Relaxed surfaces of Ca3BiO6 (R-3)

Miller indices refer to the conventional cell with roughly a = 9.7 Å, c = 11.5 Å. A slab's termination, or an adsorbate's site, needn't be the most stable one. Unless it was free, the lattice is the bulk crystal's, which may come from another functional.

A (10-11) slab (8 Bi, 24 Ca and 48 O atoms, net moment 3.9 μB), relaxed in r2SCAN with the first 26 atoms held:
80
Lattice="6.7211 0 0 0.3556 13.4376 0 0 0 28.4526" pbc="T T F"
O 3.763 4.028 12.238
O 3.94 10.747 12.238
Ca 6.203 4.008 12.527
Ca 6.38 10.726 12.527
O 6.389 6.359 12.864
O 6.567 13.078 12.864
O 3.593 1.63 13.711
O 3.771 8.348 13.711
Ca 1.415 0.659 13.806
O 1.191 3.106 13.777
Ca 1.593 7.378 13.806
O 1.369 9.825 13.777
Bi 3.183 3.633 14.226
Bi 3.361 10.352 14.226
Ca 4.951 6.607 14.647
Ca 5.128 13.326 14.647
O 5.175 4.16 14.675
O 2.773 5.637 14.741
O 5.353 10.879 14.675
O 2.95 12.356 14.741
O 6.698 0.908 15.588
O 6.875 7.626 15.588
Ca 0.163 3.259 15.926
Ca 0.341 9.978 15.926
O 2.603 3.238 16.215
O 2.781 9.957 16.215
Bi 3.599 10.099 7.519
O 5.243 4.779 7.561
O 5.584 9.568 7.854
O 3.987 4.482 7.964
O 3.788 12.05 7.961
Ca 5.411 7.226 8.071
Ca 5.87 12.548 8.412
O 6.716 0.976 8.865
O 0.625 7.311 8.916
O 3.976 3.668 9.038
Ca 6.427 3.204 9.245
Ca 0.65 9.568 9.384
O 2.945 9.741 9.445
O 4.767 6.633 10.112
O 0.598 11.734 10.164
O 4.922 13.329 10.335
Ca 3.077 11.971 10.415
O 0.621 4.796 10.534
Ca 2.946 5.348 10.685
Bi 6.557 0.289 10.918
Bi 6.788 6.836 10.895
O 5.903 2.249 11.187
O 6.221 8.863 11.163
Ca 3.87 8.592 11.3
O 1.823 0.49 11.409
Ca 3.667 1.788 11.457
O 2.042 7.206 11.517
O 4.502 6.779 16.936
O 4.365 0.058 17.043
Ca 2.876 12.197 16.996
Ca 2.674 5.393 17.152
O 0.322 5.122 17.29
O 0.641 11.736 17.266
Bi 6.352 0.259 17.535
Bi 6.477 7.149 17.558
Ca 3.597 8.638 17.767
O 5.922 9.189 17.918
Ca 3.467 2.014 18.037
O 1.622 0.656 18.118
O 5.945 2.251 18.289
O 1.776 7.352 18.34
O 3.598 4.244 19.008
Ca 5.893 4.417 19.069
Ca 6.837 10.782 19.208
O 2.567 10.317 19.415
O 5.918 6.674 19.537
O 6.548 13.009 19.588
Ca 0.673 1.437 20.041
Ca 1.133 6.759 20.382
O 2.756 1.935 20.492
O 2.557 9.503 20.488
O 0.959 4.417 20.599
Bi 2.945 3.886 20.933
O 1.3 9.206 20.891

A (10-11) slab (4 Bi, 12 Ca and 24 O atoms, net moment 4 μB), relaxed in r2SCAN with the first 15 atoms held:
40
Lattice="6.7211 0 0 -0.1778 6.7188 0 0 0 27.6057" pbc="T T F"
Bi 6.188 6.354 11.383
O 4.199 5.75 11.646
Ca 4.595 3.404 11.78
O 6.034 1.616 11.98
O 2.417 3.472 12.752
Ca 2.373 5.912 13.042
O 0.018 6.036 13.379
O 4.819 3.366 14.226
O 3.407 0.926 14.292
Ca 5.847 1.214 14.321
Bi 2.827 2.903 14.741
Ca 6.529 4.592 15.162
O 2.247 4.88 15.19
O 0.835 2.44 15.256
O 5.459 6.489 16.103
O 3.621 1.314 7.509
O 5.01 3.661 7.718
Ca 5.918 1.577 7.789
Bi 3.065 3.154 8.235
O 1.031 2.634 8.429
O 2.35 5.059 8.36
Ca 0.035 4.762 8.605
O 5.667 6.697 9.31
Ca 3.448 0.043 9.637
O 3.397 2.474 10.118
O 6.542 4.354 10.808
O 1.631 0.192 11.058
Ca 1.239 2.542 11.061
Ca 3.1 6.606 16.42
O 3.279 2.359 16.755
O 6.485 4.177 17.54
Ca 1.083 2.273 17.663
O 1.258 6.697 17.86
Bi 5.929 6.195 18.086
O 3.97 5.502 18.355
Ca 4.605 3.167 18.455
O 5.888 1.383 18.754
O 2.473 3.126 19.314
Ca 2.052 5.353 19.439
O 6.485 4.99 19.779

A (11-23) slab (8 Bi, 24 Ca and 48 O atoms, net moment 5.9 μB), relaxed in r2SCAN with the first 32 atoms held:
80
Lattice="6.7211 0 0 0.1778 15.186 0 0 0 26.7366" pbc="T T F"
O 5.992 14.208 11.317
Ca 1.415 4.861 11.42
O 3.585 1.163 11.495
O 4.554 11.78 11.556
Ca 3.637 13.968 11.584
Ca 6.025 1.272 11.763
Bi 6.543 12.294 11.967
Ca 0.163 8.13 12.171
O 2.603 8.239 12.44
Ca 2.729 10.621 12.35
O 1.811 12.809 12.379
Ca 4.773 4.542 12.515
O 0.373 10.38 12.618
O 6.698 5.872 12.908
O 2.595 3.713 13.029
O 1.013 1.017 13.284
Bi 3.005 1.688 13.453
O 4.997 2.36 13.622
O 3.593 14.85 13.877
O 6.211 12.691 13.998
O 5.814 8.182 14.288
Ca 1.415 14.021 14.391
O 4.377 5.754 14.527
O 3.585 10.323 14.466
Ca 3.459 7.942 14.556
Ca 6.025 10.433 14.735
Bi 6.366 6.268 14.939
Ca 6.706 2.104 15.143
Ca 2.551 4.595 15.322
O 2.425 2.214 15.411
O 1.633 6.783 15.35
Ca 4.773 13.702 15.486
Bi 3.893 13.486 7.59
O 3.239 11.618 7.922
O 5.838 12.994 8.145
O 5.925 4.933 8.215
O 6.239 9.242 8.193
Ca 3.615 4.681 8.538
Ca 1.407 10.544 8.516
O 4.536 2.546 8.57
O 3.713 6.964 8.576
Ca 6.124 7.064 8.943
Bi 6.447 3.145 9.065
O 1.753 3.63 9.183
O 2.93 14.347 9.232
Ca 0.557 14.151 9.419
O 0.38 1.199 9.453
Ca 2.763 1.524 9.5
Ca 4.786 10.629 9.491
O 0.229 11.837 9.878
O 2.72 9.689 10.008
O 1.192 7.002 10.31
Bi 3.143 7.73 10.536
O 5.158 8.384 10.59
O 3.696 5.662 10.691
O 6.236 3.524 11.05
O 0.244 4.322 15.577
O 6.657 15.091 15.873
O 2.578 12.944 16.06
O 1.004 10.178 16.283
Bi 3.042 10.882 16.401
O 5.019 11.542 16.624
O 3.412 8.817 16.884
O 6.109 6.511 17.164
Ca 1.282 8.06 17.197
Ca 3.282 1.81 17.408
O 5.661 2.281 17.584
Ca 6.635 4.34 17.692
O 4.449 14.957 17.745
O 2.406 4.238 17.821
Bi 6.302 0.244 17.863
Ca 6.793 11.436 18.02
Ca 4.76 7.869 18.211
O 1.5 0.827 18.317
O 2.451 11.465 18.336
Ca 2.584 13.752 18.258
O 3.283 5.098 18.479
O 2.81 6.35 18.61
O 0.284 13.613 18.646
O 6.538 9.212 18.662

A (12-32) slab (8 Bi, 24 Ca and 48 O atoms, net moment 3.9 μB), relaxed in r2SCAN with the first 28 atoms held:
80
Lattice="9.3786 0 0 -0.2548 11.7408 0 0 0 25.9585" pbc="T T F"
O 6 2.761 10.981
O 2.992 2.065 11.06
O 3.04 7.876 11.281
O 8.863 5.085 11.35
O 8.457 10.89 11.387
Ca 0.955 3.21 11.472
Ca 7.844 8.637 11.81
Ca 4.949 6.624 12.189
Ca 2.715 0.311 12.527
O 4.337 4.371 12.613
O 3.931 10.176 12.649
O 0.375 7.385 12.718
O 0.678 1.455 12.94
O 7.049 0.759 13.019
O 7.02 6.856 13.168
Ca 5.891 2.723 13.351
Bi 8.742 5.656 13.377
Ca 2.214 8.589 13.403
Bi 8.614 11.526 13.377
O 1.084 4.456 13.586
O 1.056 10.552 13.735
O 7.427 9.856 13.814
O 7.729 3.927 14.036
O 4.174 1.135 14.105
O 3.768 6.94 14.141
Ca 5.39 11.001 14.227
Ca 3.155 4.688 14.565
Ca 0.26 2.675 14.944
O 0.482 3.148 6.973
O 7.336 8.58 7.352
O 1.119 6.441 7.885
Ca 2.12 4.373 7.985
Bi 8.707 7.297 8.046
Bi 9.299 1.61 8.071
Ca 6.108 10.286 8.151
O 7.923 0.157 8.27
O 1.497 0.421 8.285
O 7.363 5.877 8.351
O 3.917 3.086 8.599
O 4.258 9.043 8.578
Ca 5.457 7.138 8.822
Ca 3.537 0.856 9.228
Ca 0.42 10.479 9.654
O 8.798 2.459 9.831
O 9.16 8.268 9.771
O 5.152 11.335 9.883
Ca 7.327 4.32 9.993
O 2.269 4.678 10.191
O 5.247 5.435 10.158
O 2.403 10.819 10.449
Bi 4.143 3.738 10.618
Bi 4.08 9.591 10.637
Ca 7.129 0.807 10.718
Ca 1.267 6.631 10.717
O 5.861 8.408 10.723
Ca 7.044 8.064 15.167
O 8.978 0.495 15.456
O 5.108 3.428 15.503
O 8.61 6.306 15.495
O 2.092 8.634 15.801
O 5.048 9.218 15.78
O 2.283 2.896 15.886
Ca 6.846 4.76 16.015
Ca 0.994 10.665 15.98
Bi 4.037 1.695 16.101
Bi 3.943 7.467 16.127
O 5.722 0.352 16.475
O 5.724 6.592 16.56
O 2.648 5.837 16.665
O 2.914 0.065 16.793
Ca 0.793 7.122 16.779
O 8.566 9.115 16.981
Ca 7.701 0.73 17.12
O 8.386 3.131 17.224
Ca 4.217 10.442 17.431
O 8.472 10.3 17.582
O 0.02 3.77 17.818
Ca 2.516 3.913 17.775
O 3.097 8.422 17.898
O 4.186 2.499 18.029

A (3-2-12) slab (8 Bi, 24 Ca and 48 O atoms, net moment 5.9 μB), relaxed in r2SCAN with the first 29 atoms held:
80
Lattice="9.3786 0 0 0.2548 11.7408 0 0 0 27.058" pbc="T T F"
Ca 1.465 10.869 11.584
Bi 4.434 0.107 11.783
Ca 2.723 3.017 11.79
Bi 4.562 5.978 11.783
Ca 6.4 8.939 11.776
Ca 7.659 1.086 11.982
Ca 0.77 7.427 12.281
O 2.614 0.78 12.573
O 2.84 6.589 12.837
O 4.44 4.273 13.019
O 7.936 3.069 13.121
O 8.239 8.712 13.142
O 4.846 10.2 13.068
O 5.622 1.095 13.199
O 5.574 7.193 13.178
O 8.967 5.704 13.252
O 9.373 11.631 13.301
O 1.594 9.316 13.483
O 1.566 3.384 13.747
Ca 3.665 8.478 14.039
Ca 5.9 3.078 14.338
Ca 1.456 1.147 14.53
Bi 9.124 4.057 14.537
Ca 7.413 6.966 14.544
Bi 9.251 9.927 14.537
Ca 2.969 5.036 14.736
Ca 5.459 11.376 15.035
O 7.303 4.729 15.327
O 7.53 10.538 15.591
O 6.187 4.76 7.88
O 2.237 7.197 8.246
O 6.581 9.001 8.451
Bi 0.392 8.027 8.704
Bi 9.261 2.058 9.033
Ca 1.811 5.207 9.19
Ca 6.648 6.622 9.164
Ca 7.479 11.027 9.184
Ca 3.432 8.758 9.485
O 7.449 8.815 9.568
Ca 5.463 3.491 9.709
O 9.152 6.282 9.718
O 9.133 0.242 10.031
O 7.525 2.558 9.982
O 0.925 3.342 10.255
O 3.566 4.787 10.343
O 4.942 7.565 10.439
O 1.252 8.805 10.4
O 3.572 10.716 10.439
O 4.346 1.771 10.528
O 6.35 5.233 10.875
O 6.546 11.168 11.017
Ca 8.367 4.475 11.362
O 3.176 7.1 15.832
O 9.289 2.403 15.924
O 9.011 8.267 15.912
O 0.931 11.104 15.942
O 4.414 3.902 16.027
O 0.939 5.064 16.006
O 3.292 0.804 16.195
O 6.033 1.476 16.297
Ca 8.121 0.649 16.581
O 6.145 7.325 16.571
O 4.735 9.795 16.744
Ca 1.162 7.075 17.03
Bi 4.355 2.265 17.224
Ca 6.1 5.08 17.198
Ca 7.351 9.088 17.191
Ca 2.591 10.778 17.334
Bi 4.268 7.853 17.365
Ca 0.775 3.565 17.627
O 2.54 8.647 18.145
O 2.679 2.728 18.379
O 5.399 3.344 18.648
O 8.062 5.816 18.642
O 8.379 10.88 18.582
O 1.59 5.402 18.742
O 4.654 6.314 18.656
O 8.433 7.011 18.651
O 9.439 11.626 18.678
Ca 3.624 4.559 19.427
